Relaxed structures from a DFT study of tBuCOOH adsorbed on dried amorphous SiO2, with strained, exposed Si and 1.4 free OH per nm²

They can include metastable forms and reference structures, such as a clean host or a free molecule. Learned potentials proposed many of the starting structures, and made any amorphous part.

A slab (C5H18O60Si29), relaxed in r2SCAN+rVV10 with the first 34 atoms held:
112
Lattice="12.0481 0 0 -0.1842 12.0409 0 0 0 31" pbc="T T F"
H 6.495 8.504 5
H 1.397 2.37 5.221
H 5.891 4.253 5.189
H 11.44 11.547 5.236
O 0.269 11.591 5.618
O 0.771 2.226 5.933
O 8.161 3.645 6.092
H 10.633 4.226 6.212
Si 6.606 3.958 6.436
Si 6.571 8.685 6.449
Si 0.771 0.764 6.654
O 7.192 10.182 6.744
H 2.94 4.14 6.884
Si 9.444 3.98 7.027
O 5.941 2.668 7.147
O 7.549 7.546 7.092
O 5.076 8.57 7.086
O 2.237 0.405 7.21
O 6.488 5.182 7.481
O 9.145 0.083 7.704
O 11.695 0.874 7.784
O 9.067 5.368 7.81
O 3.884 10.753 7.875
O 9.703 2.679 7.951
Si 7.654 6.183 7.968
Si 7.948 10.878 8
Si 3.326 0.06 8.346
Si 10.2 1.178 8.301
Si 4.285 9.267 8.312
O 8.806 9.659 8.647
O 2.967 8.441 8.835
O 6.863 11.426 9.101
O 5.329 9.28 9.562
O 2.308 11.819 9.685
Si 3.024 4.282 8.362
O 3.101 5.875 8.529
Si 5.367 2.482 8.629
O 4.483 1.138 8.655
O 4.385 3.691 9.023
O 1.796 3.613 9.209
O 6.702 2.535 9.531
O 7.373 6.415 9.543
Si 2.875 7.035 9.604
O 10.407 1.057 9.886
Si 9.165 9.502 10.241
O 1.42 6.773 10.273
O 10.651 10.047 10.534
O 9.178 3.199 10.715
O 4.108 7.12 10.666
Si 7.117 11.601 10.695
Si 7.703 2.515 10.776
O 11.822 3.133 10.83
Si 1.386 3.298 10.757
O 9.024 7.983 10.768
O 8.097 0.946 11.023
Si 10.488 2.245 10.978
Si 7.728 7.03 10.994
Si 5.044 8.428 10.957
O 8.066 10.363 11.076
Si 2.031 0.27 11.164
O 2.086 1.91 11.254
O 6.464 7.913 11.519
O 0.32 11.863 11.452
O 1.778 4.599 11.682
O 5.849 11.783 11.691
Si 1.2 6.138 11.755
Si 11.329 10.681 11.872
O 6.914 3.127 12.02
O 4.278 9.367 12.017
O 8.045 5.915 12.117
O 11.724 6.078 12.319
O 2.818 11.625 12.272
O 10.486 1.533 12.433
O 0.218 9.508 12.502
O 1.927 7.268 12.695
O 10.115 11.185 12.828
Si 3.591 10.412 13.04
Si 6.274 0.019 13.322
Si 9.366 0.466 13.367
Si 1.169 8.547 13.395
H 11.143 2.062 13.536
Si 7.301 2.752 13.555
O 7.689 11.671 13.556
Si 8.192 5.716 13.732
O 8.662 1.955 13.801
O 6.136 1.583 13.862
Si 11.377 6.307 13.916
O 2.43 9.537 13.871
O 4.832 11.131 13.898
O 9.769 6.061 14.081
O 7.605 4.242 14.191
O 0.036 7.756 14.335
O 11.59 2.179 14.503
H 7.435 7.682 14.477
O 7.26 6.743 14.568
H 11.877 4.307 14.813
O 0.106 5.228 14.848
O 10.241 0.444 14.922
C 11.168 1.235 15.265
H 1.58 0.275 15.446
H 0.231 11.042 15.87
C 0.706 11.962 16.215
H 1.255 2.636 16.328
C 11.882 0.997 16.564
C 0.523 2.272 17.048
H 1.282 11.738 17.114
H 11.849 3.069 17.236
H 10.251 11.578 17.28
C 10.912 0.457 17.614
H 10.133 1.187 17.843
H 1.042 2.059 17.983
H 11.464 0.248 18.531

A slab (C5H18O60Si29), relaxed in r2SCAN+rVV10 with the first 34 atoms held:
112
Lattice="12.0481 0 0 -0.1842 12.0409 0 0 0 31" pbc="T T F"
H 6.495 8.504 5
H 1.397 2.37 5.221
H 5.891 4.253 5.189
H 11.44 11.547 5.236
O 0.269 11.591 5.618
O 0.771 2.226 5.933
O 8.161 3.645 6.092
H 10.633 4.226 6.212
Si 6.606 3.958 6.436
Si 6.571 8.685 6.449
Si 0.771 0.764 6.654
O 7.192 10.182 6.744
H 2.94 4.14 6.884
Si 9.444 3.98 7.027
O 5.941 2.668 7.147
O 7.549 7.546 7.092
O 5.076 8.57 7.086
O 2.237 0.405 7.21
O 6.488 5.182 7.481
O 9.145 0.083 7.704
O 11.695 0.874 7.784
O 9.067 5.368 7.81
O 3.884 10.753 7.875
O 9.703 2.679 7.951
Si 7.654 6.183 7.968
Si 7.948 10.878 8
Si 3.326 0.06 8.346
Si 10.2 1.178 8.301
Si 4.285 9.267 8.312
O 8.806 9.659 8.647
O 2.967 8.441 8.835
O 6.863 11.426 9.101
O 5.329 9.28 9.562
O 2.308 11.819 9.685
Si 3.026 4.282 8.362
O 3.103 5.875 8.529
Si 5.368 2.481 8.629
O 4.484 1.138 8.655
O 4.387 3.69 9.023
O 1.798 3.612 9.209
O 6.707 2.53 9.526
O 7.372 6.415 9.543
Si 2.876 7.035 9.603
O 10.406 1.058 9.886
Si 9.163 9.503 10.242
O 1.421 6.771 10.271
O 10.647 10.05 10.542
O 9.178 3.198 10.722
O 4.109 7.119 10.665
Si 7.116 11.602 10.695
Si 7.702 2.514 10.775
O 11.823 3.135 10.826
Si 1.387 3.297 10.755
O 9.024 7.983 10.767
O 8.097 0.946 11.025
Si 10.491 2.245 10.978
Si 7.727 7.03 10.994
Si 5.044 8.428 10.957
O 8.064 10.363 11.077
Si 2.031 0.267 11.165
O 2.084 1.908 11.254
O 6.464 7.913 11.518
O 0.321 11.857 11.454
O 1.778 4.598 11.682
O 5.848 11.783 11.691
Si 1.2 6.136 11.753
Si 11.328 10.68 11.88
O 6.902 3.131 12.01
O 4.279 9.366 12.018
O 8.044 5.915 12.115
O 11.723 6.075 12.314
O 2.82 11.623 12.27
O 10.499 1.529 12.433
O 0.213 9.502 12.507
O 1.926 7.265 12.694
O 10.118 11.186 12.843
Si 3.59 10.411 13.041
Si 6.272 0.018 13.321
Si 9.365 0.467 13.364
Si 1.168 8.543 13.397
H 11.121 2.081 13.532
Si 7.291 2.756 13.544
O 7.688 11.673 13.559
Si 8.191 5.715 13.73
O 8.656 1.962 13.772
O 6.132 1.585 13.858
Si 11.377 6.3 13.912
O 2.429 9.534 13.87
O 4.832 11.129 13.898
O 9.768 6.057 14.079
O 7.598 4.242 14.187
O 0.038 7.746 14.338
O 11.506 2.262 14.521
H 7.443 7.681 14.485
O 7.262 6.743 14.568
H 11.892 4.285 14.749
O 0.1 5.21 14.837
O 10.212 0.487 14.938
C 11.035 1.372 15.319
H 1.505 0.939 16.365
H 1.165 2.677 16.372
C 11.464 1.423 16.757
C 0.916 1.726 16.841
H 10.906 3.538 16.912
H 11.467 11.311 17.001
H 9.582 2.415 17.283
C 10.656 2.585 17.378
H 9.877 11.944 17.436
C 11.13 0.111 17.462
H 1.205 1.776 17.891
H 10.904 2.645 18.439
H 11.445 0.18 18.503

A slab (C5H18O60Si29), relaxed in r2SCAN+rVV10 with the first 34 atoms held:
112
Lattice="12.0481 0 0 -0.1842 12.0409 0 0 0 31" pbc="T T F"
H 6.495 8.504 5
H 1.397 2.37 5.221
H 5.891 4.253 5.189
H 11.44 11.547 5.236
O 0.269 11.591 5.618
O 0.771 2.226 5.933
O 8.161 3.645 6.092
H 10.633 4.226 6.212
Si 6.606 3.958 6.436
Si 6.571 8.685 6.449
Si 0.771 0.764 6.654
O 7.192 10.182 6.744
H 2.94 4.14 6.884
Si 9.444 3.98 7.027
O 5.941 2.668 7.147
O 7.549 7.546 7.092
O 5.076 8.57 7.086
O 2.237 0.405 7.21
O 6.488 5.182 7.481
O 9.145 0.083 7.704
O 11.695 0.874 7.784
O 9.067 5.368 7.81
O 3.884 10.753 7.875
O 9.703 2.679 7.951
Si 7.654 6.183 7.968
Si 7.948 10.878 8
Si 3.326 0.06 8.346
Si 10.2 1.178 8.301
Si 4.285 9.267 8.312
O 8.806 9.659 8.647
O 2.967 8.441 8.835
O 6.863 11.426 9.101
O 5.329 9.28 9.562
O 2.308 11.819 9.685
Si 2.935 4.264 8.379
Si 5.34 2.512 8.624
O 3.022 5.858 8.568
O 4.498 1.135 8.661
O 4.303 3.673 9.018
O 1.701 3.581 9.233
O 6.675 2.717 9.514
O 7.401 6.45 9.541
Si 2.875 7.043 9.633
O 10.359 1.001 9.886
Si 9.247 9.564 10.226
O 1.466 6.778 10.387
O 10.79 9.994 10.406
O 4.136 7.133 10.666
Si 7.149 11.654 10.682
Si 7.682 2.638 10.751
Si 1.338 3.212 10.795
O 9.217 3.185 10.78
O 9.051 8.058 10.773
O 7.965 1.067 10.964
O 11.806 2.913 11.015
Si 7.766 7.099 10.973
Si 5.068 8.443 10.956
Si 10.415 2.087 11.078
O 8.237 10.529 11.073
Si 2.075 0.246 11.175
O 2.14 1.875 11.261
O 6.496 7.96 11.508
O 0.387 11.776 11.465
O 1.752 4.511 11.705
Si 11.657 10.371 11.729
O 5.867 11.766 11.685
Si 1.259 6.062 11.832
O 6.926 3.317 11.987
O 0.755 9.244 12.013
O 8.077 5.985 12.093
O 4.348 9.375 12.051
O 2.886 11.627 12.269
O 11.772 6.072 12.373
O 10.209 1.235 12.456
O 2.086 7.051 12.855
O 10.586 10.467 12.92
Si 3.654 10.435 13.051
Si 6.221 0.163 13.278
Si 1.375 8.465 13.299
Si 9.165 0.863 13.648
Si 7.181 3.013 13.551
O 7.653 11.92 13.566
Si 8.178 5.92 13.715
O 6.072 1.753 13.765
Si 11.367 6.462 13.92
O 2.535 9.509 13.88
H 10.725 10.284 13.873
O 4.854 11.229 13.911
O 8.573 2.334 14.005
O 9.758 6.19 14.083
O 7.392 4.52 14.183
O 0.059 7.939 14.173
H 6.463 7.14 14.438
O 7.421 7.134 14.473
O 10.034 0.385 14.94
O 0.054 5.495 15.001
H 11.664 4.666 15.2
O 10.372 10.344 15.545
C 9.849 11.397 15.818
H 7.784 0.891 16.312
H 7.207 11.206 16.454
C 7.911 -0.001 16.928
H 9.985 1.777 17.108
C 9.213 11.718 17.155
H 8.864 9.636 17.659
C 10.102 0.905 17.751
H 7.441 0.189 17.894
H 11.168 0.717 17.895
C 9.355 10.514 18.08
H 10.404 10.264 18.241
H 9.662 1.13 18.724
H 8.899 10.741 19.045

A slab (C5H18O60Si29), relaxed in r2SCAN+rVV10 with the first 34 atoms held:
112
Lattice="12.0481 0 0 -0.1842 12.0409 0 0 0 31" pbc="T T F"
H 6.495 8.504 5
H 1.397 2.37 5.221
H 5.891 4.253 5.189
H 11.44 11.547 5.236
O 0.269 11.591 5.618
O 0.771 2.226 5.933
O 8.161 3.645 6.092
H 10.633 4.226 6.212
Si 6.606 3.958 6.436
Si 6.571 8.685 6.449
Si 0.771 0.764 6.654
O 7.192 10.182 6.744
H 2.94 4.14 6.884
Si 9.444 3.98 7.027
O 5.941 2.668 7.147
O 7.549 7.546 7.092
O 5.076 8.57 7.086
O 2.237 0.405 7.21
O 6.488 5.182 7.481
O 9.145 0.083 7.704
O 11.695 0.874 7.784
O 9.067 5.368 7.81
O 3.884 10.753 7.875
O 9.703 2.679 7.951
Si 7.654 6.183 7.968
Si 7.948 10.878 8
Si 3.326 0.06 8.346
Si 10.2 1.178 8.301
Si 4.285 9.267 8.312
O 8.806 9.659 8.647
O 2.967 8.441 8.835
O 6.863 11.426 9.101
O 5.329 9.28 9.562
O 2.308 11.819 9.685
Si 3.026 4.281 8.362
O 3.1 5.875 8.529
Si 5.368 2.481 8.628
O 4.483 1.138 8.655
O 4.387 3.691 9.024
O 1.798 3.611 9.208
O 6.708 2.529 9.524
O 7.372 6.415 9.544
Si 2.872 7.035 9.602
O 10.408 1.061 9.887
Si 9.16 9.501 10.243
O 1.416 6.773 10.27
O 10.646 10.045 10.538
O 9.177 3.199 10.72
O 4.101 7.12 10.667
Si 7.115 11.6 10.696
Si 7.703 2.512 10.772
O 11.822 3.139 10.827
Si 1.386 3.298 10.755
O 9.02 7.981 10.768
O 8.098 0.945 11.023
Si 10.49 2.248 10.98
Si 7.726 7.027 10.998
Si 5.042 8.427 10.955
O 8.06 10.36 11.076
Si 2.027 0.269 11.163
O 2.083 1.909 11.255
O 0.317 11.861 11.448
O 6.452 7.895 11.523
O 1.781 4.6 11.679
O 5.844 11.784 11.687
Si 1.199 6.138 11.752
Si 11.324 10.683 11.875
O 6.899 3.126 12.007
O 4.278 9.364 12.019
O 8.04 5.903 12.114
O 11.725 6.076 12.319
O 2.814 11.623 12.27
O 10.495 1.539 12.438
O 0.214 9.51 12.506
O 1.927 7.268 12.692
O 10.113 11.194 12.829
Si 3.588 10.413 13.039
Si 6.27 0.019 13.319
Si 9.359 0.47 13.361
Si 1.166 8.546 13.395
H 11.126 2.075 13.549
Si 7.287 2.755 13.542
O 7.684 11.682 13.55
Si 8.213 5.716 13.728
O 8.654 1.968 13.779
O 6.126 1.586 13.857
Si 11.386 6.296 13.919
O 2.431 9.533 13.871
O 4.826 11.134 13.896
O 9.786 6.012 14.089
O 7.574 4.249 14.18
O 0.04 7.749 14.336
O 11.538 2.214 14.532
H 6.469 6.88 14.493
O 7.425 6.859 14.561
H 11.895 4.305 14.821
O 0.134 5.223 14.843
O 10.208 0.46 14.928
C 11.093 1.285 15.3
H 1.488 0.322 15.716
H 0.098 11.121 16.119
C 0.738 0.015 16.448
H 1.114 2.734 16.435
C 11.718 1.113 16.654
C 0.329 2.41 17.118
H 11.649 3.218 17.211
H 10.022 11.744 17.342
H 1.058 11.88 17.4
C 10.666 0.638 17.659
H 9.88 1.384 17.787
H 0.778 2.247 18.098
H 11.147 0.48 18.625

A slab (C5H18O60Si29), relaxed in r2SCAN+rVV10 with the first 34 atoms held:
112
Lattice="12.0481 0 0 -0.1842 12.0409 0 0 0 31" pbc="T T F"
H 6.495 8.504 5
H 1.397 2.37 5.221
H 5.891 4.253 5.189
H 11.44 11.547 5.236
O 0.269 11.591 5.618
O 0.771 2.226 5.933
O 8.161 3.645 6.092
H 10.633 4.226 6.212
Si 6.606 3.958 6.436
Si 6.571 8.685 6.449
Si 0.771 0.764 6.654
O 7.192 10.182 6.744
H 2.94 4.14 6.884
Si 9.444 3.98 7.027
O 5.941 2.668 7.147
O 7.549 7.546 7.092
O 5.076 8.57 7.086
O 2.237 0.405 7.21
O 6.488 5.182 7.481
O 9.145 0.083 7.704
O 11.695 0.874 7.784
O 9.067 5.368 7.81
O 3.884 10.753 7.875
O 9.703 2.679 7.951
Si 7.654 6.183 7.968
Si 7.948 10.878 8
Si 3.326 0.06 8.346
Si 10.2 1.178 8.301
Si 4.285 9.267 8.312
O 8.806 9.659 8.647
O 2.967 8.441 8.835
O 6.863 11.426 9.101
O 5.329 9.28 9.562
O 2.308 11.819 9.685
Si 3.071 4.284 8.362
O 3.155 5.877 8.516
O 4.48 1.133 8.638
Si 5.381 2.453 8.632
O 4.436 3.689 9.032
O 1.846 3.622 9.21
O 7.362 6.399 9.544
O 6.701 2.356 9.574
Si 2.871 7.028 9.589
O 10.376 1.06 9.877
O 1.399 6.747 10.209
Si 9.114 9.486 10.258
O 9.142 3.2 10.601
O 10.552 10.098 10.616
O 11.815 3.18 10.73
Si 1.386 3.322 10.746
O 4.084 7.115 10.671
Si 7.038 11.559 10.706
Si 7.718 2.476 10.796
O 8.994 7.963 10.774
Si 10.491 2.302 10.912
Si 7.699 7.004 11.007
Si 5.02 8.423 10.959
Si 1.976 0.278 11.149
O 7.957 10.301 11.075
O 8.158 0.867 11.195
O 2.05 1.92 11.251
O 0.249 11.898 11.376
O 6.433 7.887 11.521
O 5.727 11.885 11.595
O 1.743 4.625 11.676
Si 1.142 6.163 11.708
Si 11.266 10.769 11.927
O 4.25 9.378 11.996
O 6.972 3.069 12.059
O 8.003 5.879 12.125
O 11.659 6.1 12.248
O 2.745 11.607 12.244
O 10.368 1.628 12.351
O 1.837 7.33 12.621
O 0.123 9.594 12.573
Si 9.117 0.535 12.918
O 10.017 11.319 12.856
Si 3.506 10.398 13.016
Si 6.148 0.039 13.262
Si 1.086 8.577 13.392
O 7.542 11.644 13.381
H 11.484 2.088 13.558
Si 7.306 2.698 13.618
Si 8.182 5.679 13.744
O 4.746 11.143 13.847
O 6.075 1.587 13.866
O 8.633 1.814 13.886
Si 11.353 6.289 13.867
O 2.383 9.517 13.853
H 3.321 2.425 14.046
O 9.749 6.046 14.064
O 0.094 2.469 14.193
O 7.633 4.185 14.214
O 0.697 0.32 14.325
O -0.027 7.747 14.305
H 2.34 3.806 14.577
H 0.013 4.256 14.556
O 7.231 6.675 14.588
H 7.464 7.605 14.626
C 0.866 1.464 14.676
O 0.131 5.206 14.727
C 2.863 2.91 14.911
H 3.227 0.232 15.345
H 3.664 3.214 15.588
C 1.925 1.942 15.652
C 2.709 0.737 16.159
H 0.719 3.556 16.52
H 2.055 0.013 16.645
C 1.247 2.656 16.831
H 3.458 1.072 16.88
H 0.544 1.992 17.339
H 2.013 2.949 17.551

A slab (C5H18O60Si29), relaxed in r2SCAN+rVV10 with the first 34 atoms held:
112
Lattice="12.0481 0 0 -0.1842 12.0409 0 0 0 31" pbc="T T F"
H 6.495 8.504 5
H 1.397 2.37 5.221
H 5.891 4.253 5.189
H 11.44 11.547 5.236
O 0.269 11.591 5.618
O 0.771 2.226 5.933
O 8.161 3.645 6.092
H 10.633 4.226 6.212
Si 6.606 3.958 6.436
Si 6.571 8.685 6.449
Si 0.771 0.764 6.654
O 7.192 10.182 6.744
H 2.94 4.14 6.884
Si 9.444 3.98 7.027
O 5.941 2.668 7.147
O 7.549 7.546 7.092
O 5.076 8.57 7.086
O 2.237 0.405 7.21
O 6.488 5.182 7.481
O 9.145 0.083 7.704
O 11.695 0.874 7.784
O 9.067 5.368 7.81
O 3.884 10.753 7.875
O 9.703 2.679 7.951
Si 7.654 6.183 7.968
Si 7.948 10.878 8
Si 3.326 0.06 8.346
Si 10.2 1.178 8.301
Si 4.285 9.267 8.312
O 8.806 9.659 8.647
O 2.967 8.441 8.835
O 6.863 11.426 9.101
O 5.329 9.28 9.562
O 2.308 11.819 9.685
Si 2.95 4.274 8.371
Si 5.341 2.511 8.627
O 3.026 5.867 8.557
O 4.492 1.139 8.66
O 4.318 3.686 9.013
O 1.724 3.594 9.226
O 6.654 2.695 9.549
O 7.391 6.431 9.543
Si 2.864 7.044 9.625
O 10.399 1.034 9.884
Si 9.216 9.534 10.231
O 1.432 6.807 10.347
O 10.727 10.024 10.505
O 9.203 3.216 10.715
O 4.121 7.126 10.663
Si 7.152 11.638 10.677
Si 7.698 2.597 10.755
Si 1.358 3.258 10.79
O 9.042 8.023 10.766
O 8.029 1.027 10.918
Si 10.438 2.171 11.033
O 11.814 3.013 10.965
Si 7.755 7.065 10.984
Si 5.059 8.433 10.954
O 8.175 10.461 11.071
Si 2.072 0.263 11.179
O 2.132 1.899 11.264
O 6.482 7.929 11.511
O 0.365 11.844 11.486
O 1.77 4.572 11.688
O 5.912 11.763 11.714
Si 1.231 6.118 11.809
Si 11.456 10.58 11.85
O 6.98 3.204 12.048
O 4.33 9.37 12.037
O 8.074 5.956 12.109
O 2.882 11.625 12.273
O 10.244 1.41 12.441
O 11.759 6.091 12.379
O 0.4 9.41 12.38
O 2.02 7.183 12.78
O 10.284 10.986 12.904
Si 3.662 10.428 13.058
Si 6.352 0.061 13.318
Si 9.58 0.256 13.41
Si 1.275 8.508 13.408
O 7.805 11.785 13.532
Si 7.262 2.902 13.608
Si 8.207 5.857 13.732
O 6.19 1.63 13.836
O 2.516 9.526 13.888
O 4.913 11.165 13.907
Si 11.399 6.344 13.971
O 8.607 2.163 14.119
O 9.78 6.116 14.11
O 7.489 4.426 14.202
O 0.094 7.796 14.345
H 1.531 1.189 14.371
H 9.421 2.647 14.418
H 6.476 7.068 14.453
O 7.433 7.05 14.503
H 0.636 11.612 14.56
O 10.331 0.441 14.912
O 0.076 5.267 14.934
H 11.721 4.393 15.038
C 1.249 0.42 15.094
O 10.894 2.611 15.082
C 11.105 1.429 15.343
H 2.154 0.082 15.603
C 0.26 0.971 16.14
H 1.218 2.927 16.188
H 11.316 11.039 16.596
C 0.884 2.152 16.878
C 11.733 11.899 17.117
H 1.75 1.805 17.443
H 0.177 2.601 17.576
H 0.574 11.578 17.661
H 11.184 0.212 17.845

A slab (C5H18O60Si29), relaxed in r2SCAN+rVV10 with the first 34 atoms held:
112
Lattice="12.0481 0 0 -0.1842 12.0409 0 0 0 31" pbc="T T F"
H 6.495 8.504 5
H 1.397 2.37 5.221
H 5.891 4.253 5.189
H 11.44 11.547 5.236
O 0.269 11.591 5.618
O 0.771 2.226 5.933
O 8.161 3.645 6.092
H 10.633 4.226 6.212
Si 6.606 3.958 6.436
Si 6.571 8.685 6.449
Si 0.771 0.764 6.654
O 7.192 10.182 6.744
H 2.94 4.14 6.884
Si 9.444 3.98 7.027
O 5.941 2.668 7.147
O 7.549 7.546 7.092
O 5.076 8.57 7.086
O 2.237 0.405 7.21
O 6.488 5.182 7.481
O 9.145 0.083 7.704
O 11.695 0.874 7.784
O 9.067 5.368 7.81
O 3.884 10.753 7.875
O 9.703 2.679 7.951
Si 7.654 6.183 7.968
Si 7.948 10.878 8
Si 3.326 0.06 8.346
Si 10.2 1.178 8.301
Si 4.285 9.267 8.312
O 8.806 9.659 8.647
O 2.967 8.441 8.835
O 6.863 11.426 9.101
O 5.329 9.28 9.562
O 2.308 11.819 9.685
Si 3.092 4.313 8.329
O 3.154 5.904 8.496
Si 5.373 2.486 8.628
O 4.471 1.153 8.664
O 4.436 3.728 9.015
O 1.874 3.617 9.131
O 6.698 2.558 9.532
O 7.337 6.402 9.542
Si 2.867 7.033 9.586
O 10.44 1.152 9.895
O 1.389 6.754 10.197
Si 9.094 9.452 10.251
O 11.795 3.385 10.463
Si 1.358 3.356 10.64
O 10.563 10.02 10.562
O 9.127 3.244 10.714
O 4.065 7.126 10.682
Si 7.105 11.571 10.726
Si 7.709 2.443 10.755
O 8.964 7.934 10.787
O 8.134 0.892 10.901
Si 10.551 2.455 10.852
Si 7.663 6.977 11.016
Si 5 8.439 10.968
Si 1.948 0.299 11.107
O 8.017 10.306 11.112
O 1.939 1.935 11.194
O 0.249 11.849 11.275
O 6.404 7.876 11.542
O 1.761 4.606 11.623
Si 1.144 6.125 11.677
Si 11.322 10.695 11.81
O 5.916 11.73 11.831
O 4.195 9.396 11.994
O 6.915 2.874 12.072
O 7.958 5.821 12.113
O 11.662 6.046 12.224
O 2.633 11.604 12.246
O 10.864 1.996 12.374
O 0.129 9.508 12.491
O 1.839 7.258 12.629
O 10.255 11.44 12.808
Si 3.392 10.385 13.008
Si 10.211 0.908 13.364
Si 1.058 8.5 13.358
Si 7.429 2.433 13.543
Si 5.897 11.854 13.5
O 8.711 1.426 13.625
Si 8.207 5.474 13.699
Si 11.333 6.228 13.831
O 2.295 9.477 13.85
O 4.477 11.168 13.933
O 6.242 1.389 14.018
O 9.744 5.954 14.019
O 7.916 3.895 14.123
O 7.056 10.931 14.128
O -0.064 7.691 14.275
H 7.119 7.244 14.536
O 7.178 6.292 14.638
H 7.815 11.294 14.604
H 11.864 4.24 14.712
O 0.113 5.152 14.722
O 11.072 1.015 14.783
H 1.043 11.623 15.432
O 9.454 11.619 15.715
C 10.685 0.185 15.781
H 0.175 10.2 16.052
C 0.578 11.181 16.315
H 0.772 1.865 16.4
C 11.708 0.053 16.885
H 1.353 11.038 17.07
C 0.251 1.419 17.246
H 11.524 2.111 17.583
H 10.453 10.469 17.846
H 0.967 1.294 18.06
C 10.876 11.439 18.101
H 10.259 0.021 18.503
H 11.627 11.3 18.88
